Relaxed surfaces of GaZr6N4 (Cmcm)

Miller indices refer to the conventional cell with roughly a = 3.4 Å, b = 11.1 Å, c = 17.3 Å. A slab's termination, or an adsorbate's site, needn't be the most stable one. Unless it was free, the lattice is the bulk crystal's, which may come from another functional.

A (130) slab (8 Ga, 32 N and 48 Zr atoms), relaxed in r2SCAN:
88
Lattice="7.4388 0 0 0 17.1482 0 0 0 24.9609" pbc="T T F"
Ga 1.155 4.287 7.314
Zr 3.859 4.287 7.849
Zr 6.534 2.508 7.903
Zr 6.534 6.066 7.903
N 4.387 2.092 8.155
N 4.387 6.482 8.155
N 7.396 0.681 8.601
Zr 2.242 1.45 8.563
Zr 2.242 7.124 8.563
N 7.396 7.893 8.601
Zr 5.166 0.062 9.003
Zr 5.166 8.513 9.003
N 2.915 9.179 9.073
N 2.915 16.543 9.073
Zr 0.606 9.835 9.348
Zr 0.606 15.888 9.348
N 5.894 10.642 9.386
N 5.894 15.08 9.386
Ga 1.603 12.861 9.529
Zr 3.733 11.115 9.675
Zr 6.352 12.861 9.66
Zr 3.733 14.608 9.675
Ga 6.528 4.287 9.989
Zr 1.747 4.287 10.153
Zr 4.383 2.645 10.416
Zr 4.383 5.929 10.416
N 2.198 2.076 10.644
N 2.198 6.498 10.644
Zr 7.394 1.516 10.878
Zr 7.394 7.058 10.878
N 5.187 0.631 11.078
N 5.187 7.943 11.078
Zr 2.926 0.031 11.335
Zr 2.926 8.543 11.335
N 0.663 9.216 11.38
N 0.663 16.506 11.38
Zr 5.875 10.028 11.704
Zr 5.875 15.694 11.704
N 3.659 10.646 11.819
N 3.659 15.077 11.819
Zr 1.492 11.227 12.147
Zr 1.492 14.495 12.147
Zr 4.106 12.861 12.299
Ga 6.759 12.861 12.31
Ga 4.305 4.287 12.651
Zr 6.959 4.287 12.662
Zr 2.133 2.653 12.814
Zr 2.133 5.921 12.814
N 7.406 2.071 13.142
N 7.406 6.503 13.142
Zr 5.19 1.454 13.257
Zr 5.19 7.12 13.257
N 2.963 0.642 13.581
N 2.963 7.932 13.581
Zr 0.7 8.605 13.626
Zr 0.7 17.117 13.626
N 5.878 9.205 13.883
N 5.878 16.517 13.883
Zr 3.67 10.09 14.083
Zr 3.67 15.632 14.083
N 1.427 10.65 14.317
N 1.427 15.072 14.317
Zr 6.682 11.22 14.545
Zr 6.682 14.503 14.545
Zr 1.879 12.861 14.808
Ga 4.537 12.861 14.972
Zr 7.331 2.541 15.286
Zr 4.713 4.287 15.301
Zr 7.331 6.034 15.286
Ga 2.023 4.287 15.432
Zr 3.02 1.26 15.613
N 5.171 2.068 15.575
N 5.171 6.506 15.575
Zr 3.02 7.314 15.613
N 0.71 0.605 15.888
N 0.71 7.969 15.888
Zr 5.898 8.636 15.958
Zr 5.898 17.087 15.958
N 3.668 9.256 16.36
Zr 1.384 10.024 16.398
Zr 1.384 15.698 16.398
N 3.668 16.467 16.36
N 6.677 10.666 16.806
N 6.677 15.056 16.806
Zr 4.531 11.082 17.058
Zr 7.205 12.861 17.112
Zr 4.531 14.64 17.058
Ga 2.471 12.861 17.647

A (130) slab with F added as an adsorbate (1 F, 8 Ga, 32 N and 48 Zr atoms), relaxed in r2SCAN with the first 45 atoms held:
89
Lattice="7.4388 0 0 0 17.1482 0 0 0 24.9609" pbc="T T F"
Ga 1.155 4.287 6.064
Zr 3.859 4.287 6.599
Zr 6.534 2.508 6.653
Zr 6.534 6.066 6.653
N 4.387 2.092 6.905
N 4.387 6.482 6.905
Zr 2.242 1.45 7.313
Zr 2.242 7.124 7.313
N 7.396 0.681 7.351
N 7.396 7.893 7.351
Zr 5.166 0.062 7.753
Zr 5.166 8.513 7.753
N 2.915 9.179 7.823
N 2.915 16.543 7.823
Zr 0.606 9.835 8.098
N 5.894 10.642 8.136
N 5.894 15.08 8.136
Zr 0.606 15.888 8.098
Ga 1.603 12.861 8.279
Zr 3.733 11.115 8.425
Zr 6.352 12.861 8.41
Zr 3.733 14.608 8.425
Ga 6.528 4.287 8.739
Zr 1.747 4.287 8.903
Zr 4.383 2.645 9.166
Zr 4.383 5.929 9.166
N 2.198 2.076 9.394
N 2.198 6.498 9.394
Zr 7.394 1.516 9.628
Zr 7.394 7.058 9.628
N 5.187 0.631 9.828
N 5.187 7.943 9.828
Zr 2.926 0.031 10.085
Zr 2.926 8.543 10.085
N 0.663 9.216 10.13
N 0.663 16.506 10.13
Zr 5.875 10.028 10.454
Zr 5.875 15.694 10.454
N 3.659 10.646 10.569
N 3.659 15.077 10.569
Zr 1.492 11.227 10.897
Zr 1.492 14.495 10.897
Zr 4.106 12.861 11.049
Ga 6.759 12.861 11.06
Ga 4.305 4.287 11.401
Zr 6.958 4.287 11.417
Zr 2.134 2.653 11.568
Zr 2.135 5.92 11.568
N 7.405 2.071 11.897
N 7.406 6.503 11.897
Zr 5.189 1.45 12.01
Zr 5.19 7.124 12.01
N 2.961 0.638 12.338
N 2.963 7.936 12.338
Zr 0.697 8.607 12.379
Zr 0.694 17.114 12.38
N 5.879 9.207 12.637
N 5.876 16.514 12.637
Zr 3.672 10.098 12.837
Zr 3.669 15.626 12.836
N 1.418 10.651 13.062
N 1.415 15.07 13.063
Zr 6.665 11.232 13.3
Zr 6.66 14.488 13.301
Zr 1.857 12.862 13.509
Ga 4.506 12.855 13.695
Zr 7.329 2.534 14.043
Zr 7.332 6.039 14.042
Zr 4.71 4.288 14.053
Ga 2.02 4.285 14.184
N 5.171 2.062 14.329
N 5.173 6.512 14.329
Zr 3.02 1.241 14.374
Zr 3.023 7.334 14.375
N 0.703 0.595 14.638
N 0.707 7.978 14.637
Zr 5.896 8.651 14.715
Zr 5.891 17.069 14.715
N 3.672 9.281 15.128
Zr 1.403 10.05 15.149
Zr 1.397 15.672 15.15
N 3.665 16.442 15.126
N 6.68 10.663 15.536
N 6.673 15.054 15.536
Zr 4.529 11.123 15.816
Zr 4.519 14.596 15.808
Zr 7.197 12.859 15.894
Ga 2.381 12.852 16.296
F 5.475 12.877 17.179

A (130) slab with F added as an adsorbate (1 F, 8 Ga, 32 N and 48 Zr atoms), relaxed in r2SCAN with the first 45 atoms held:
89
Lattice="7.4388 0 0 0 17.1482 0 0 0 24.9609" pbc="T T F"
Ga 1.155 4.287 6.064
Zr 3.859 4.287 6.599
Zr 6.534 2.508 6.653
Zr 6.534 6.066 6.653
N 4.387 2.092 6.905
N 4.387 6.482 6.905
Zr 2.242 1.45 7.313
Zr 2.242 7.124 7.313
N 7.396 0.681 7.351
N 7.396 7.893 7.351
Zr 5.166 0.062 7.753
Zr 5.166 8.513 7.753
N 2.915 9.179 7.823
N 2.915 16.543 7.823
Zr 0.606 9.835 8.098
N 5.894 10.642 8.136
N 5.894 15.08 8.136
Zr 0.606 15.888 8.098
Ga 1.603 12.861 8.279
Zr 3.733 11.115 8.425
Zr 6.352 12.861 8.41
Zr 3.733 14.608 8.425
Ga 6.528 4.287 8.739
Zr 1.747 4.287 8.903
Zr 4.383 2.645 9.166
Zr 4.383 5.929 9.166
N 2.198 2.076 9.394
N 2.198 6.498 9.394
Zr 7.394 1.516 9.628
Zr 7.394 7.058 9.628
N 5.187 0.631 9.828
N 5.187 7.943 9.828
Zr 2.926 0.031 10.085
Zr 2.926 8.543 10.085
N 0.663 9.216 10.13
N 0.663 16.506 10.13
Zr 5.875 10.028 10.454
Zr 5.875 15.694 10.454
N 3.659 10.646 10.569
N 3.659 15.077 10.569
Zr 1.492 11.227 10.897
Zr 1.492 14.495 10.897
Zr 4.106 12.861 11.049
Ga 6.759 12.861 11.06
Ga 4.305 4.287 11.401
Zr 6.955 4.287 11.437
Zr 2.126 2.649 11.563
Zr 2.126 5.925 11.563
N 7.41 2.075 11.918
N 7.409 6.499 11.918
Zr 5.204 1.463 11.998
Zr 5.203 7.11 11.998
N 2.97 0.648 12.329
N 2.97 7.926 12.329
Zr 0.694 8.603 12.378
Zr 0.694 17.119 12.378
N 5.874 9.198 12.63
N 5.874 16.524 12.63
Zr 3.669 10.095 12.834
Zr 3.669 15.627 12.834
N 1.424 10.65 13.066
N 1.424 15.072 13.066
Zr 6.678 11.226 13.294
Zr 6.678 14.496 13.294
Zr 1.868 12.861 13.559
Ga 4.526 12.861 13.718
Zr 4.745 4.287 14.035
Zr 7.336 2.562 14.094
Ga 2.075 4.287 14.09
Zr 7.336 6.012 14.094
Zr 3.016 1.268 14.35
N 5.154 2.028 14.28
N 5.153 6.546 14.281
Zr 3.016 7.305 14.35
N 0.7 0.616 14.639
N 0.699 7.958 14.639
Zr 5.896 8.643 14.698
Zr 5.896 17.079 14.698
N 3.663 9.256 15.106
Zr 1.376 10.017 15.145
Zr 1.376 15.705 15.145
N 3.664 16.466 15.107
F 6.486 4.287 15.394
N 6.674 10.664 15.559
N 6.675 15.057 15.559
Zr 4.527 11.083 15.803
Zr 4.527 14.638 15.803
Zr 7.207 12.861 15.862
Ga 2.47 12.861 16.397

A (130) slab with F added as an adsorbate (1 F, 8 Ga, 32 N and 48 Zr atoms), relaxed in r2SCAN with the first 45 atoms held:
89
Lattice="7.4388 0 0 0 17.1482 0 0 0 24.9609" pbc="T T F"
Ga 1.155 4.287 6.064
Zr 3.859 4.287 6.599
Zr 6.534 2.508 6.653
Zr 6.534 6.066 6.653
N 4.387 2.092 6.905
N 4.387 6.482 6.905
Zr 2.242 1.45 7.313
Zr 2.242 7.124 7.313
N 7.396 0.681 7.351
N 7.396 7.893 7.351
Zr 5.166 0.062 7.753
Zr 5.166 8.513 7.753
N 2.915 9.179 7.823
N 2.915 16.543 7.823
Zr 0.606 9.835 8.098
N 5.894 10.642 8.136
N 5.894 15.08 8.136
Zr 0.606 15.888 8.098
Ga 1.603 12.861 8.279
Zr 3.733 11.115 8.425
Zr 6.352 12.861 8.41
Zr 3.733 14.608 8.425
Ga 6.528 4.287 8.739
Zr 1.747 4.287 8.903
Zr 4.383 2.645 9.166
Zr 4.383 5.929 9.166
N 2.198 2.076 9.394
N 2.198 6.498 9.394
Zr 7.394 1.516 9.628
Zr 7.394 7.058 9.628
N 5.187 0.631 9.828
N 5.187 7.943 9.828
Zr 2.926 0.031 10.085
Zr 2.926 8.543 10.085
N 0.663 9.216 10.13
N 0.663 16.506 10.13
Zr 5.875 10.028 10.454
Zr 5.875 15.694 10.454
N 3.659 10.646 10.569
N 3.659 15.077 10.569
Zr 1.492 11.227 10.897
Zr 1.492 14.495 10.897
Zr 4.106 12.861 11.049
Ga 6.759 12.861 11.06
Ga 4.305 4.287 11.401
Zr 6.957 4.291 11.412
Zr 2.134 2.656 11.569
Zr 2.136 5.926 11.569
N 7.404 2.074 11.888
N 7.405 6.504 11.894
Zr 5.188 1.457 12.004
Zr 5.191 7.128 12.011
N 2.962 0.639 12.326
N 2.959 7.93 12.326
Zr 0.694 8.612 12.379
Zr 0.694 17.115 12.375
N 5.866 9.212 12.641
N 5.876 16.521 12.628
Zr 3.654 10.061 12.827
Zr 3.678 15.632 12.831
N 1.435 10.668 13.068
N 1.421 15.077 13.063
Zr 6.68 11.225 13.286
Zr 6.666 14.491 13.304
Zr 1.873 12.874 13.508
Ga 4.529 12.83 13.812
Zr 7.331 2.541 14.033
Zr 7.326 6.037 14.035
Zr 4.709 4.283 14.051
Ga 2.017 4.286 14.182
N 5.17 2.073 14.322
N 5.164 6.509 14.327
Zr 3.015 1.269 14.358
Zr 3.025 7.327 14.368
N 0.707 0.606 14.639
N 0.707 7.97 14.638
Zr 5.894 8.643 14.713
Zr 5.896 17.092 14.705
N 3.678 9.271 15.073
Zr 1.376 10.036 15.131
Zr 1.377 15.7 15.136
N 3.665 16.472 15.111
N 6.686 10.663 15.508
N 6.677 15.06 15.559
Zr 7.173 12.851 15.844
Zr 4.534 14.669 15.825
Zr 4.55 10.973 16.115
Ga 2.466 12.873 16.289
F 4.704 10.302 17.93
